Relaxed structures from a DFT study of an O vacancy near the interface of monoclinic HfO2(001) on amorphous SiO2

They can include metastable forms and reference structures, such as a clean host or a free molecule. Learned potentials proposed many of the starting structures, and made any amorphous part.

A periodic cell (Hf50O177Si39, charge -1, net moment 1 μB), relaxed in r2SCAN:
266
Lattice="11.4649 0 0 0.1224 11.5557 0 0 0 26.6217" pbc="T T T"
O 10.504 1.833 0.104
O 0.547 4.083 0.054
O 2.878 8.646 0.085
O 7.944 8.844 0.122
O 3.46 11.321 0.089
O 1.163 6.738 0.191
O 6.153 4.169 0.292
O 2.782 2.297 0.508
O 9.667 5.295 0.548
O 0.59 9.318 0.509
O 7.46 0.254 0.622
Hf 5.683 11.412 0.704
O 5.448 7.022 0.774
Hf 3.536 6.787 0.975
Hf 9.999 9.026 0.988
Hf 0.786 2.239 1.233
Hf 7.758 4.502 1.238
Hf 9.126 0.797 1.412
Hf 4.734 3.2 1.39
Hf 0.143 5.591 1.595
Hf 2.411 10.103 1.555
O 3.612 4.897 1.745
Hf 6.825 7.993 1.692
O 1.199 0.322 1.775
O 8.315 2.698 1.798
O 5.863 9.738 1.893
O 10.638 7.363 2.002
O 5.481 1.451 2.356
O 10.136 10.698 2.395
O 0.922 3.78 2.548
O 7.756 6.172 2.46
O 3.298 8.368 2.566
O 10.82 1.755 2.745
O 8.62 8.679 2.73
O 6.3 4.03 2.812
O 1.702 6.289 2.807
O 3.866 10.978 2.775
O 3.558 2.864 3.236
O 10.35 5.133 3.248
O 8.152 0.573 3.29
O 1.253 9.747 3.273
O 5.902 7.597 3.508
Hf 0.218 0.014 3.669
Hf 7.148 2.309 3.695
Hf 2.627 4.628 3.709
Hf 9.502 6.984 3.726
Hf 4.844 9.366 3.76
Hf 3.977 1.063 4.042
Hf 1.78 7.945 4.142
Hf 8.672 10.313 4.114
Hf 10.868 3.362 4.173
Hf 6.329 5.696 4.184
O 1.941 0.796 4.41
O 8.861 3.052 4.499
O 4.328 5.412 4.462
O 6.659 10.051 4.456
O 11.235 7.574 4.562
O 5.875 1.328 5.032
O 10.556 10.567 5.049
O 1.323 3.648 5.104
O 8.232 5.942 5.117
O 3.656 8.264 5.16
O 11.158 1.481 5.349
O 6.604 3.793 5.37
O 2.068 6.092 5.409
O 8.958 8.403 5.377
O 4.377 10.74 5.352
O 3.6 2.042 5.91
O 1.368 8.982 5.926
O 8.287 11.297 5.942
O 10.505 4.377 5.977
O 5.963 6.592 6.056
Hf 1.597 1.743 6.307
Hf 6.282 10.972 6.315
Hf 8.479 4.05 6.363
Hf 3.931 6.367 6.386
Hf 10.854 8.632 6.359
Hf 9.903 0.437 6.739
Hf 5.329 2.759 6.728
Hf 0.778 5.077 6.802
Hf 7.704 7.359 6.804
Hf 3.112 9.664 6.762
O 8.956 2.233 7.126
O 4.35 4.533 7.112
O 6.719 9.137 7.097
O 2.142 11.454 7.05
O 11.315 6.866 7.226
O 6.209 1.051 7.66
O 1.657 3.358 7.717
O 10.885 10.282 7.656
O 8.587 5.655 7.77
O 4.008 7.961 7.767
O 4.78 10.52 7.94
O 0.108 1.295 7.966
O 7.008 3.634 7.968
O 2.447 5.93 8.035
O 9.354 8.204 8.041
O 4.282 2.446 8.54
O 2.009 9.307 8.518
O 8.848 0.1 8.554
O 11.19 4.738 8.64
O 6.678 7.064 8.672
Hf 1.082 11.12 8.905
Hf 7.897 1.881 8.958
Hf 3.325 4.22 8.98
Hf 5.672 8.818 8.959
Hf 10.229 6.521 9.09
Hf 4.702 0.609 9.298
Hf 0.174 2.909 9.396
Hf 7.122 5.218 9.43
Hf 9.388 9.839 9.383
Hf 2.497 7.558 9.465
O 2.698 0.248 9.684
O 7.4 9.542 9.737
O 9.646 2.539 9.789
O 5.076 4.966 9.8
O 0.527 7.129 9.919
O 6.582 0.782 10.244
O 11.267 10.136 10.228
O 2.057 3.166 10.323
O 8.971 5.426 10.425
O 4.425 7.744 10.392
O 7.229 3.398 10.489
O 5.14 10.222 10.534
O 0.451 1.001 10.581
O 2.81 5.602 10.635
O 9.697 7.94 10.738
O 4.332 1.595 11.07
O 2.114 8.838 11.125
O 8.978 10.955 11.168
O 11.261 3.823 11.281
O 6.706 6.126 11.507
Hf 2.34 1.208 11.551
Hf 9.152 3.535 11.578
Hf 4.715 5.896 11.611
Hf 7.07 10.447 11.637
Hf 0.12 8.25 11.722
Hf 6.204 2.166 11.781
Hf 3.865 9.45 11.915
Hf 10.747 11.552 11.887
Hf 1.548 4.562 12.04
Hf 8.43 6.987 12.346
O 5.023 3.85 12.403
O 7.539 8.731 12.368
O 3.037 11.129 12.369
O 1.464 6.853 12.562
O 11.014 9.835 12.732
O 9.644 1.636 12.934
O 2.564 2.885 12.9
O 7.22 0.626 12.966
O 4.008 7.687 13.01
O 7.561 3.082 13.11
O 9.332 4.908 13.072
O 5.466 10.475 13.121
O 0.729 0.654 13.18
O 10.489 7.042 13.166
O 3.293 5.357 13.273
Si 4.061 3.116 13.512
O 4.75 1.565 13.582
Si 2.718 6.847 13.577
Si 8.211 1.719 13.719
O 0.478 4.758 13.673
Si 10.569 5.539 13.915
Si 5.004 0.038 14.245
O 1.607 9.787 14.269
O 8.085 6.904 14.351
Si 0.859 11.266 14.479
O 4.23 3.599 15.009
O 2.279 7.34 15.06
O 3.923 10.955 15.095
O 10.806 11.031 15.058
O 8.065 1.791 15.354
O 6.034 0.328 15.451
O 10.375 5.342 15.524
Si 1.581 8.73 15.514
O 8.937 9.144 15.479
Si 8.256 7.674 15.732
O 1.543 0.344 15.761
O 11.485 8.596 15.894
Si 10.339 9.76 15.955
Si 6.699 1.545 16.28
Si 2.906 11.009 16.331
O 6.816 7.851 16.426
Si 4.861 3.381 16.479
O 2.418 9.489 16.688
O 4.984 4.932 16.986
Si 10.294 5.868 17.041
O 9.118 6.971 16.954
O 3.632 2.728 17.325
O 0.25 6.511 17.496
O 10.231 10.27 17.469
O 4.631 7.583 17.619
O 3.393 0.133 17.655
O 7.008 0.896 17.756
Si 6.095 8.299 17.777
O 6.278 9.903 17.855
Si 4.288 6.026 17.975
O 2.692 5.894 18.126
O 10.014 4.745 18.227
Si 3.109 1.586 18.323
O 1.534 1.713 18.645
Si 1.266 6.34 18.733
Si 6.972 11.109 18.694
Si 10.055 10.589 19.021
O 6.657 7.729 19.209
O 8.451 10.742 19.288
O 10.751 0.38 19.367
O 4.973 5.693 19.398
O 1.351 7.72 19.567
O 3.997 1.719 19.654
Si 10.726 4.403 19.674
O 0.675 5.194 19.714
Si 0.395 1.474 19.78
O 11.029 2.842 19.921
O 10.744 9.398 19.898
O 5.935 11.338 19.917
Si 6.174 6.484 20.119
O 7.429 5.509 20.353
O 1.822 10.127 20.422
Si 0.734 8.912 20.451
Si 4.813 0.787 20.684
O 9.826 4.851 20.951
O 1.169 1.007 21.151
O 5.823 1.739 21.499
O 3.657 0.015 21.555
Si 8.359 5.018 21.579
O 5.542 6.878 21.57
Si 2.177 11.246 21.556
O 5.241 4.228 21.991
O 0.564 8.47 22.011
O 7.758 3.591 22.138
Si 6.249 3.016 22.37
Si 5.061 5.723 22.604
O 8.325 6.167 22.748
O 1.687 10.616 22.99
O 3.561 5.856 23.123
Si 0.735 9.324 23.38
O 6.062 2.482 23.896
O 6.018 5.805 23.906
O 10.755 9.794 23.913
Si 7.406 6.589 24.037
O 10.14 0.689 24.324
O 7.122 8.155 24.279
O 11.252 2.975 24.419
O 1.705 4.694 24.351
O 8.275 10.408 24.497
O 3.537 1.429 24.586
Si 3.217 5.185 24.57
O 1.331 8.416 24.58
O 10.702 5.489 24.764
Si 9.809 10.752 24.793
Si 4.811 2.434 24.902
O 4.135 3.89 24.922
Si 0.337 4.355 25.07
Si 11.102 1.598 25.208
Si 7.274 9.414 25.311
O 8.146 6.015 25.365
O 1.135 1.047 25.658
O 3.449 6.222 25.726
O 5.942 10.2 25.725
Si 9.7 6.213 25.802
Si 2.766 1.089 25.978
O 10.142 7.729 26.002
Si 1.378 8.224 26.185
O 5.224 1.836 26.369
O 9.984 10.755 26.408

A periodic cell (Hf50O177Si39, charge -2), relaxed in r2SCAN:
266
Lattice="11.4649 0 0 0.1224 11.5557 0 0 0 26.6217" pbc="T T T"
O 10.484 1.835 0.115
O 0.511 4.078 0.062
O 2.887 8.639 0.103
O 7.926 8.825 0.112
O 3.441 11.316 0.087
O 1.184 6.723 0.203
O 6.161 4.153 0.305
O 2.772 2.291 0.517
O 9.603 5.294 0.501
O 0.584 9.296 0.516
O 7.444 0.241 0.638
Hf 5.67 11.396 0.701
O 5.465 6.995 0.757
Hf 3.553 6.767 0.943
Hf 9.991 8.999 0.977
Hf 0.774 2.22 1.23
Hf 7.763 4.473 1.256
Hf 9.125 0.766 1.415
Hf 4.732 3.181 1.388
Hf 0.132 5.575 1.584
Hf 2.412 10.088 1.563
O 3.614 4.888 1.74
Hf 6.827 7.972 1.688
O 1.191 0.3 1.775
O 8.313 2.668 1.811
O 5.857 9.71 1.886
O 10.63 7.338 1.994
O 5.477 1.432 2.358
O 10.139 10.669 2.41
O 0.92 3.759 2.546
O 7.753 6.149 2.472
O 3.3 8.335 2.572
O 10.818 1.732 2.745
O 8.621 8.652 2.722
O 6.298 4.002 2.828
O 1.677 6.256 2.82
O 3.873 10.956 2.768
O 3.559 2.846 3.231
O 10.332 5.1 3.222
O 8.156 0.544 3.297
O 1.265 9.725 3.283
O 5.899 7.567 3.504
Hf 7.161 2.285 3.701
Hf 2.63 4.608 3.706
Hf 9.504 6.958 3.722
Hf 0.347 11.549 3.668
Hf 4.849 9.338 3.756
Hf 3.99 1.044 4.036
Hf 1.793 7.914 4.144
Hf 8.686 10.283 4.113
Hf 10.877 3.341 4.167
Hf 6.333 5.671 4.188
O 1.954 0.778 4.399
O 6.67 10.018 4.448
O 8.873 3.034 4.497
O 4.336 5.373 4.473
O 11.244 7.54 4.558
O 5.886 1.3 5.029
O 1.335 3.622 5.099
O 8.244 5.912 5.117
O 10.573 10.537 5.051
O 3.673 8.232 5.164
O 11.17 1.456 5.335
O 4.391 10.712 5.343
O 6.625 3.766 5.388
O 2.088 6.065 5.42
O 8.971 8.37 5.371
O 3.618 2.027 5.903
O 1.387 8.943 5.929
O 8.302 11.262 5.938
O 10.524 4.363 5.964
O 5.979 6.562 6.059
Hf 1.612 1.717 6.298
Hf 6.298 10.931 6.309
Hf 8.5 4.035 6.367
Hf 3.949 6.333 6.4
Hf 10.873 8.593 6.358
Hf 9.93 0.394 6.73
Hf 5.344 2.728 6.73
Hf 0.804 5.041 6.811
Hf 7.727 7.318 6.809
Hf 3.136 9.627 6.763
O 2.162 11.418 7.021
O 8.977 2.205 7.104
O 4.402 4.515 7.145
O 6.731 9.088 7.082
O 11.355 6.838 7.237
O 6.238 1.021 7.646
O 10.914 10.244 7.646
O 1.687 3.324 7.709
O 8.61 5.624 7.767
O 4.04 7.924 7.772
O 0.13 1.265 7.938
O 4.811 10.491 7.926
O 7.042 3.604 8.001
O 9.381 8.162 8.028
O 2.482 5.886 8.06
O 8.877 0.068 8.531
O 4.316 2.415 8.535
O 2.057 9.279 8.525
O 11.201 4.694 8.621
O 6.703 7.007 8.691
Hf 7.941 1.858 8.921
Hf 1.134 11.1 8.887
Hf 3.37 4.191 9.012
Hf 5.698 8.781 8.962
Hf 10.267 6.493 9.097
Hf 4.746 0.581 9.297
Hf 0.205 2.878 9.389
Hf 9.429 9.799 9.374
Hf 7.135 5.18 9.479
Hf 2.545 7.531 9.504
O 2.748 0.254 9.636
O 7.429 9.53 9.686
O 9.672 2.454 9.809
O 5.13 4.845 9.902
O 0.575 7.063 9.942
O 6.634 0.825 10.24
O 11.33 10.098 10.2
O 2.08 3.158 10.303
O 9.01 5.362 10.387
O 4.487 7.716 10.406
O 0.512 0.971 10.531
O 7.379 3.272 10.549
O 5.172 10.212 10.506
O 2.882 5.588 10.684
O 9.736 7.905 10.722
O 4.364 1.6 11.055
O 2.172 8.777 11.14
O 9.035 10.88 11.133
O 11.307 3.82 11.248
Hf 2.372 1.194 11.544
O 6.754 6.064 11.539
Hf 9.262 3.565 11.61
Hf 7.097 10.443 11.595
Hf 4.746 5.847 11.723
Hf 6.175 2.167 11.849
Hf 0.177 8.202 11.752
Hf 10.829 11.479 11.827
Hf 3.941 9.425 11.94
Hf 1.621 4.539 12.095
O 7.522 8.714 12.322
O 3.042 11.086 12.292
Hf 8.449 7.006 12.397
O 9.706 1.625 12.634
O 5.054 3.821 12.585
O 1.509 6.857 12.661
O 11.055 9.785 12.73
O 7.291 0.619 12.794
O 2.626 2.847 12.849
O 4.075 7.64 13.019
O 0.737 0.649 13.135
O 7.707 2.988 13.053
O 9.341 4.94 13.061
O 5.506 10.474 13.078
O 10.522 7.036 13.159
O 3.307 5.356 13.346
O 4.872 1.525 13.571
Si 8.375 1.596 13.621
O 0.441 4.711 13.613
Si 4.063 3.013 13.678
Si 2.768 6.865 13.682
Si 10.587 5.546 13.931
Si 5.198 0.012 14.299
O 1.657 9.879 14.297
O 8.165 6.978 14.371
Si 0.911 11.349 14.504
O 2.376 7.51 15.111
O 4.047 11.025 15.099
O 10.899 11.067 15.141
O 8.53 1.407 15.175
O 3.882 3.266 15.198
O 6.367 0.186 15.337
O 10.397 5.358 15.518
Si 1.683 8.894 15.599
O 9.05 9.16 15.569
O 1.658 0.532 15.66
Si 8.323 7.71 15.793
O 0.144 8.712 16.051
Si 10.415 9.835 16.093
Si 7.013 1.571 16.176
Si 2.766 4.136 16.201
Si 3.021 11.246 16.311
O 3.907 5.419 16.45
O 6.851 7.849 16.417
O 2.5 9.743 16.727
O 9.174 6.96 16.984
Si 10.348 5.846 17.056
O 3.515 0.528 17.522
O 0.312 6.466 17.501
O 7.324 0.738 17.637
O 3.088 3.221 17.614
O 4.569 7.778 17.583
O 10.243 10.331 17.611
Si 6.083 8.335 17.74
Si 4.096 6.221 17.796
O 6.263 9.917 17.816
O 10.039 4.731 18.232
Si 2.98 1.836 18.353
O 2.73 6.234 18.649
Si 6.968 11.133 18.623
O 1.446 1.444 18.748
O 5.213 5.548 18.783
Si 1.178 6.452 18.863
O 6.657 7.701 19.143
Si 9.919 10.654 19.154
O 8.326 10.665 19.42
O 10.548 0.47 19.553
O 1.028 7.878 19.569
O 3.899 1.895 19.692
Si 10.712 4.423 19.699
O 5.816 11.46 19.729
O 0.587 5.31 19.839
Si 6.124 6.342 19.834
Si 0.314 1.452 19.886
O 11.097 2.898 19.975
O 10.564 9.527 20.132
O 7.355 5.412 20.277
Si 0.572 9.024 20.549
O 1.701 10.196 20.484
Si 4.741 0.863 20.587
O 9.756 4.821 20.948
O 5.266 6.665 21.203
O 1.061 1.039 21.301
O 3.608 0.065 21.493
O 5.816 1.676 21.489
Si 8.283 5.009 21.521
Si 2.136 11.3 21.596
O 5.13 4.117 21.968
O 0.524 8.503 22.094
O 7.687 3.615 22.163
Si 6.203 2.965 22.343
Si 4.955 5.661 22.421
O 8.281 6.226 22.628
O 3.501 5.811 23.07
O 1.727 10.633 23.058
Si 0.762 9.355 23.436
O 5.959 5.894 23.681
O 6.043 2.444 23.887
Si 7.364 6.619 23.915
O 10.798 9.822 24.019
O 7.089 8.175 24.245
O 10.098 0.707 24.351
O 11.231 2.982 24.423
O 1.716 4.668 24.395
Si 3.23 5.178 24.542
O 8.275 10.403 24.516
O 3.51 1.438 24.59
O 1.357 8.403 24.605
O 10.705 5.497 24.753
Si 9.798 10.768 24.828
Si 4.801 2.424 24.892
O 4.157 3.897 24.931
Si 0.326 4.357 25.071
Si 11.08 1.611 25.214
O 8.116 6.017 25.233
Si 7.258 9.405 25.299
O 1.113 1.06 25.677
O 3.47 6.235 25.688
Si 9.646 6.204 25.746
O 5.931 10.195 25.725
Si 2.75 1.088 25.979
O 10.112 7.709 26
Si 1.39 8.21 26.198
O 5.209 1.823 26.367
O 9.96 10.768 26.449

A periodic cell (Hf50O177Si39, charge +2), relaxed in r2SCAN:
266
Lattice="11.4649 0 0 0.1224 11.5557 0 0 0 26.6217" pbc="T T T"
O 10.442 1.853 0.121
O 0.479 4.09 0.063
O 2.881 8.639 0.116
O 7.904 8.839 0.098
O 3.403 11.319 0.088
O 1.155 6.737 0.185
O 6.143 4.152 0.314
O 2.741 2.304 0.524
O 9.572 5.324 0.486
O 0.575 9.311 0.522
O 7.421 0.236 0.656
O 5.458 6.986 0.749
Hf 5.642 11.399 0.705
Hf 3.549 6.774 0.941
Hf 9.977 9.017 0.964
Hf 0.743 2.234 1.23
Hf 7.748 4.478 1.259
Hf 9.098 0.779 1.415
Hf 4.712 3.189 1.402
Hf 0.111 5.59 1.573
Hf 2.391 10.099 1.561
Hf 6.814 7.977 1.673
O 1.168 0.312 1.785
O 8.285 2.674 1.831
O 3.597 4.898 1.761
O 5.827 9.701 1.878
O 10.609 7.35 1.99
O 5.462 1.446 2.379
O 10.117 10.681 2.407
O 7.735 6.154 2.481
O 0.897 3.771 2.553
O 3.278 8.34 2.578
O 8.599 8.662 2.715
O 10.794 1.745 2.753
O 6.276 4.013 2.842
O 1.65 6.265 2.823
O 3.86 10.969 2.76
O 3.53 2.848 3.245
O 10.301 5.104 3.215
O 8.141 0.554 3.314
O 1.245 9.731 3.289
O 5.879 7.566 3.503
Hf 7.133 2.284 3.699
Hf 2.604 4.61 3.696
Hf 9.477 6.959 3.699
Hf 4.826 9.334 3.738
Hf 0.324 11.552 3.656
Hf 3.967 1.044 4.03
Hf 1.769 7.92 4.126
Hf 8.662 10.286 4.095
Hf 10.847 3.351 4.155
Hf 6.307 5.676 4.177
O 1.931 0.781 4.416
O 6.646 10.034 4.438
O 8.846 3.044 4.512
O 4.311 5.369 4.493
O 11.218 7.54 4.559
O 5.857 1.294 5.048
O 1.305 3.619 5.122
O 8.217 5.911 5.131
O 10.546 10.532 5.055
O 3.646 8.225 5.165
O 11.141 1.458 5.339
O 4.353 10.709 5.33
O 6.593 3.761 5.415
O 2.056 6.059 5.435
O 8.937 8.367 5.366
O 3.594 2.032 5.93
O 1.358 8.95 5.93
O 10.497 4.373 5.975
O 8.28 11.257 5.955
O 5.953 6.553 6.072
Hf 1.588 1.728 6.282
Hf 10.848 8.596 6.324
Hf 6.27 10.949 6.274
Hf 8.478 4.044 6.353
Hf 3.928 6.324 6.381
Hf 9.908 0.404 6.696
Hf 5.314 2.732 6.732
Hf 3.108 9.632 6.724
Hf 0.779 5.037 6.796
Hf 7.705 7.317 6.776
O 2.13 11.423 7.036
O 8.954 2.215 7.117
O 6.673 9.07 7.051
O 4.37 4.516 7.19
O 11.324 6.833 7.24
O 10.888 10.255 7.649
O 6.216 1.035 7.66
O 1.668 3.333 7.758
O 8.583 5.628 7.799
O 3.998 7.93 7.768
O 0.104 1.289 7.947
O 4.78 10.517 7.895
O 7.021 3.614 8.046
O 9.354 8.165 8.014
O 2.446 5.887 8.087
O 8.878 0.094 8.541
O 2.028 9.278 8.523
O 4.288 2.413 8.59
O 11.162 4.686 8.648
O 6.668 6.999 8.711
Hf 1.103 11.098 8.849
Hf 7.94 1.865 8.9
Hf 5.654 8.767 8.88
Hf 3.325 4.179 9.016
Hf 10.233 6.482 9.05
Hf 4.725 0.566 9.265
Hf 9.408 9.81 9.302
Hf 0.18 2.874 9.387
Hf 2.48 7.523 9.442
Hf 7.103 5.183 9.466
O 7.401 9.554 9.595
O 2.729 0.232 9.666
O 9.649 2.499 9.855
O 5.102 4.848 9.938
O 0.52 7.076 9.928
O 6.609 0.821 10.225
O 11.298 10.056 10.204
O 2.036 3.132 10.39
O 4.418 7.675 10.411
O 5.118 10.181 10.425
O 0.473 0.946 10.511
O 8.963 5.398 10.467
O 7.371 3.277 10.618
O 2.827 5.537 10.727
O 9.673 7.913 10.721
O 2.088 8.78 11.122
O 8.995 10.859 11.11
O 4.361 1.549 11.152
O 11.271 3.873 11.323
Hf 2.329 1.158 11.51
Hf 7.046 10.398 11.458
Hf 9.251 3.613 11.636
O 6.709 6.069 11.597
Hf 4.709 5.906 11.674
Hf 0.13 8.219 11.698
Hf 6.186 2.146 11.801
Hf 3.85 9.406 11.838
Hf 10.791 11.428 11.77
Hf 1.584 4.53 12.129
O 7.437 8.679 12.216
Hf 8.463 7.041 12.282
O 3.001 11.078 12.356
O 9.678 1.579 12.614
O 5.052 3.741 12.63
O 1.458 6.823 12.614
O 7.219 0.53 12.766
O 11.009 9.79 12.775
O 5.423 10.362 12.939
O 2.597 2.777 12.968
O 3.984 7.708 13.038
O 0.688 0.693 13.094
O 10.516 7.005 13.089
O 7.665 2.895 13.198
O 9.258 4.952 13.173
O 3.276 5.378 13.439
Si 8.34 1.466 13.516
Si 4.09 2.854 13.583
Si 2.695 6.893 13.643
O 4.916 1.398 13.749
O 0.435 4.719 13.757
Si 10.558 5.579 13.945
Si 5.276 11.341 14.191
O 1.605 9.906 14.303
O 8.333 7.44 14.366
Si 0.962 11.421 14.447
O 8.549 0.934 15.039
O 2.217 7.493 15.103
O 6.563 11.021 15.119
O 4.042 3.244 15.164
O 4.134 10.863 15.196
O 11.02 11.262 15.291
O 1.819 0.607 15.53
O 10.319 5.55 15.563
Si 1.562 8.901 15.571
Si 8.304 7.994 15.816
O 8.842 9.833 15.879
Si 7.889 11.356 15.882
O 11.45 8.813 16.039
Si 10.519 10.109 16.285
Si 3.011 11.188 16.279
Si 3.507 3.958 16.414
O 6.828 7.991 16.431
O 3.829 5.471 16.566
O 2.36 9.75 16.729
O 9.283 7.39 16.972
Si 10.326 6.113 17.064
O 7.483 0.309 17.378
O 3.485 0.503 17.503
O 2.83 3.129 17.534
O 0.362 6.597 17.473
O 4.554 7.781 17.655
Si 6.098 8.27 17.841
O 10.386 10.576 17.801
Si 4.022 6.304 17.99
O 6.243 9.823 18.09
O 9.954 5.042 18.262
Si 2.866 1.698 18.394
O 1.351 1.361 18.749
O 2.632 6.234 18.727
Si 7.007 11.089 18.711
O 5.134 5.471 18.807
Si 1.102 6.678 18.913
O 6.713 7.492 19.117
Si 9.965 10.834 19.361
O 1.102 8.172 19.451
O 8.355 10.778 19.549
O 5.713 0.198 19.561
O 3.859 2.013 19.608
Si 10.655 4.629 19.712
O 10.45 0.707 19.785
O 11.273 3.144 19.766
O 0.405 5.668 19.938
Si 6.118 6.201 19.897
Si 0.297 1.631 19.97
O 7.303 5.221 20.295
O 10.611 9.681 20.267
O 1.71 10.435 20.483
Si 4.752 1.028 20.565
Si 0.661 9.202 20.586
O 9.701 4.759 20.989
O 5.236 6.626 21.191
O 1.119 1.272 21.339
O 5.86 1.791 21.421
O 3.631 0.229 21.452
Si 8.245 4.979 21.6
Si 2.151 11.485 21.651
O 5.133 4.136 22.012
O 0.7 8.592 22.076
O 7.695 3.62 22.31
Si 6.201 2.993 22.429
Si 4.92 5.674 22.476
O 8.205 6.283 22.573
O 3.456 5.822 23.075
O 1.736 10.773 23.068
Si 0.808 9.445 23.455
O 5.932 5.942 23.701
O 5.993 2.365 23.9
Si 7.337 6.677 23.915
O 10.803 9.864 23.948
O 7.052 8.225 24.22
O 10.078 0.724 24.336
O 11.18 3 24.423
O 1.692 4.638 24.389
O 8.273 10.413 24.493
O 3.459 1.442 24.599
Si 3.192 5.169 24.553
O 1.388 8.49 24.612
O 10.697 5.526 24.739
Si 9.793 10.779 24.807
Si 4.753 2.411 24.916
O 4.158 3.903 24.895
Si 0.294 4.366 25.072
Si 11.037 1.632 25.221
O 8.117 6.055 25.191
Si 7.242 9.441 25.294
O 1.07 1.081 25.69
O 3.441 6.225 25.692
Si 9.639 6.235 25.733
O 5.914 10.233 25.714
Si 2.704 1.094 25.995
O 10.106 7.742 25.98
Si 1.383 8.229 26.205
O 5.169 1.825 26.387
O 9.958 10.771 26.425
